Relaxed surfaces of Fe5Zn4 (I4/mmm)

Miller indices refer to the conventional cell with roughly a = 7.8 Å, c = 3.7 Å. A slab's termination, or an adsorbate's site, needn't be the most stable one. Unless it was free, the lattice is the bulk crystal's, which may come from another functional.

A (301) slab with H added as an adsorbate (20 Fe, 1 H and 16 Zn atoms, net moment 49.3 μB), relaxed in RPBE with the first 18 atoms held:
37
Lattice="7.9159 0 0 3.958 6.8702 0 0 0 20.7183" pbc="T T F"
Zn 7.916 3.137 5.535
Zn 1.363 0.792 5.666
Zn 6.553 0.792 5.666
Zn 3.958 5.321 5.747
Fe 6.629 5.402 5.93
Fe 9.203 5.402 5.93
Fe 3.958 0.763 6.015
Fe 2.702 3.039 6.01
Fe 5.214 3.039 6.01
Fe 2.639 1.522 8
Fe 5.277 1.522 8
Zn 7.916 1.477 8.04
Fe 5.259 6.077 8.001
Zn 7.916 6.12 8.037
Fe 10.573 6.077 8.001
Fe 3.958 3.843 8.054
Zn 6.547 3.796 8.052
Zn 9.285 3.796 8.052
Zn 2.591 0.01 10.173
Zn 5.325 0.01 10.173
Zn 3.958 2.337 10.165
Fe 6.605 2.29 10.221
Fe 9.227 2.29 10.221
Fe 2.658 4.604 10.216
Fe 5.259 4.604 10.216
Zn 7.916 4.557 10.175
Fe 3.958 6.838 10.158
Fe 1.249 0.772 12.195
Fe 6.667 0.772 12.195
Fe 7.916 3.077 12.227
Fe 6.617 5.281 12.285
Fe 9.216 5.281 12.285
Zn 2.603 3.015 12.534
Zn 5.313 3.015 12.534
Zn 3.958 5.369 12.462
Zn 3.958 0.682 12.653
H 7.916 4.551 13.275

A (301) slab with H added as an adsorbate (20 Fe, 1 H and 16 Zn atoms, net moment 49.5 μB), relaxed in RPBE with the first 18 atoms held:
37
Lattice="7.9159 0 0 3.958 6.8702 0 0 0 20.7183" pbc="T T F"
Zn 7.916 3.137 5.535
Zn 1.363 0.792 5.666
Zn 6.553 0.792 5.666
Zn 3.958 5.321 5.747
Fe 6.629 5.402 5.93
Fe 9.203 5.402 5.93
Fe 3.958 0.763 6.015
Fe 2.702 3.039 6.01
Fe 5.214 3.039 6.01
Fe 2.639 1.522 8
Fe 5.277 1.522 8
Zn 7.916 1.477 8.04
Fe 5.259 6.077 8.001
Zn 7.916 6.12 8.037
Fe 10.573 6.077 8.001
Fe 3.958 3.843 8.054
Zn 6.547 3.796 8.052
Zn 9.285 3.796 8.052
Zn 2.586 0.015 10.18
Zn 5.33 0.015 10.18
Fe 1.323 2.288 10.214
Zn 3.958 2.335 10.167
Fe 6.593 2.288 10.214
Zn 7.916 4.541 10.185
Fe 2.657 4.603 10.209
Fe 5.259 4.603 10.209
Fe 3.958 6.832 10.155
Fe 1.237 0.776 12.234
Fe 6.678 0.776 12.234
Fe 7.916 3.02 12.24
Fe 6.635 5.265 12.262
Fe 9.197 5.265 12.262
Zn 2.607 3.021 12.547
Zn 5.309 3.021 12.547
Zn 3.958 5.353 12.47
Zn 3.958 0.663 12.669
H 7.916 1.547 13.26

A (301) slab with S added as an adsorbate (20 Fe, 1 S and 16 Zn atoms, net moment 49.5 μB), relaxed in RPBE with the first 18 atoms held:
37
Lattice="7.9159 0 0 3.958 6.8702 0 0 0 20.7183" pbc="T T F"
Zn 7.916 3.137 5.535
Zn 1.363 0.792 5.666
Zn 6.553 0.792 5.666
Zn 3.958 5.321 5.747
Fe 6.629 5.402 5.93
Fe 9.203 5.402 5.93
Fe 3.958 0.763 6.015
Fe 2.702 3.039 6.01
Fe 5.214 3.039 6.01
Fe 2.639 1.522 8
Fe 5.277 1.522 8
Zn 7.916 1.477 8.04
Fe 5.259 6.077 8.001
Zn 7.916 6.12 8.037
Fe 10.573 6.077 8.001
Fe 3.958 3.843 8.054
Zn 6.547 3.796 8.052
Zn 9.285 3.796 8.052
Zn 3.958 2.328 10.136
Fe 6.61 2.284 10.212
Fe 9.222 2.284 10.212
Fe 2.674 4.603 10.201
Fe 5.242 4.603 10.201
Fe 3.958 6.831 10.152
Zn 6.548 6.869 10.17
Zn 9.284 6.869 10.17
Zn 7.916 4.541 10.276
Fe 1.261 0.784 12.197
Fe 6.655 0.784 12.197
Fe 6.557 5.329 12.346
Fe 9.275 5.329 12.346
Fe 7.916 2.998 12.358
Zn 2.622 3.012 12.479
Zn 5.294 3.012 12.479
Zn 3.958 5.372 12.458
Zn 3.958 0.717 12.598
S 7.916 4.602 13.987

A (301) slab with S added as an adsorbate (20 Fe, 1 S and 16 Zn atoms, net moment 48.6 μB), relaxed in RPBE with the first 18 atoms held:
37
Lattice="7.9159 0 0 3.958 6.8702 0 0 0 20.7183" pbc="T T F"
Zn 7.916 3.137 5.535
Zn 1.363 0.792 5.666
Zn 6.553 0.792 5.666
Zn 3.958 5.321 5.747
Fe 6.629 5.402 5.93
Fe 9.203 5.402 5.93
Fe 3.958 0.763 6.015
Fe 2.702 3.039 6.01
Fe 5.214 3.039 6.01
Fe 2.639 1.522 8
Fe 5.277 1.522 8
Zn 7.916 1.477 8.04
Fe 5.259 6.077 8.001
Zn 7.916 6.12 8.037
Fe 10.573 6.077 8.001
Fe 3.958 3.843 8.054
Zn 6.547 3.796 8.052
Zn 9.285 3.796 8.052
Zn 2.586 0.014 10.17
Zn 5.33 0.014 10.17
Fe 1.317 2.279 10.242
Zn 3.958 2.332 10.153
Fe 6.598 2.279 10.242
Zn 7.916 4.541 10.169
Fe 2.653 4.599 10.201
Fe 5.263 4.599 10.201
Fe 3.958 6.831 10.173
Fe 7.916 3.084 12.226
Fe 6.613 5.257 12.249
Fe 9.219 5.257 12.249
Fe 1.286 0.686 12.253
Fe 6.63 0.686 12.253
Zn 3.958 5.295 12.446
Zn 2.625 3.005 12.51
Zn 5.291 3.005 12.51
Zn 3.958 0.643 12.645
S 7.915 1.583 13.859

A (301) slab (20 Fe and 16 Zn atoms, net moment 49.6 μB), relaxed in RPBE with the first 18 atoms held:
36
Lattice="7.9159 0 0 3.958 6.8702 0 0 0 20.7183" pbc="T T F"
Zn 7.916 3.137 5.535
Zn 1.363 0.792 5.666
Zn 6.553 0.792 5.666
Zn 3.958 5.321 5.747
Fe 6.629 5.402 5.93
Fe 9.203 5.402 5.93
Fe 3.958 0.763 6.015
Fe 2.702 3.039 6.01
Fe 5.214 3.039 6.01
Fe 2.639 1.522 8
Fe 5.277 1.522 8
Zn 7.916 1.477 8.04
Fe 5.259 6.077 8.001
Zn 7.916 6.12 8.037
Fe 10.573 6.077 8.001
Fe 3.958 3.843 8.054
Zn 6.547 3.796 8.052
Zn 9.285 3.796 8.052
Zn 2.59 0.014 10.167
Zn 5.326 0.014 10.167
Fe 1.32 2.288 10.217
Zn 3.958 2.334 10.177
Fe 6.596 2.288 10.217
Fe 2.658 4.604 10.218
Fe 5.258 4.604 10.218
Zn 7.916 4.562 10.178
Fe 3.958 6.837 10.162
Fe 1.253 0.771 12.205
Fe 6.663 0.771 12.205
Fe 7.916 3.045 12.198
Fe 6.634 5.273 12.285
Fe 9.197 5.273 12.285
Zn 2.598 3.017 12.55
Zn 5.318 3.017 12.55
Zn 3.958 5.358 12.478
Zn 3.958 0.672 12.683
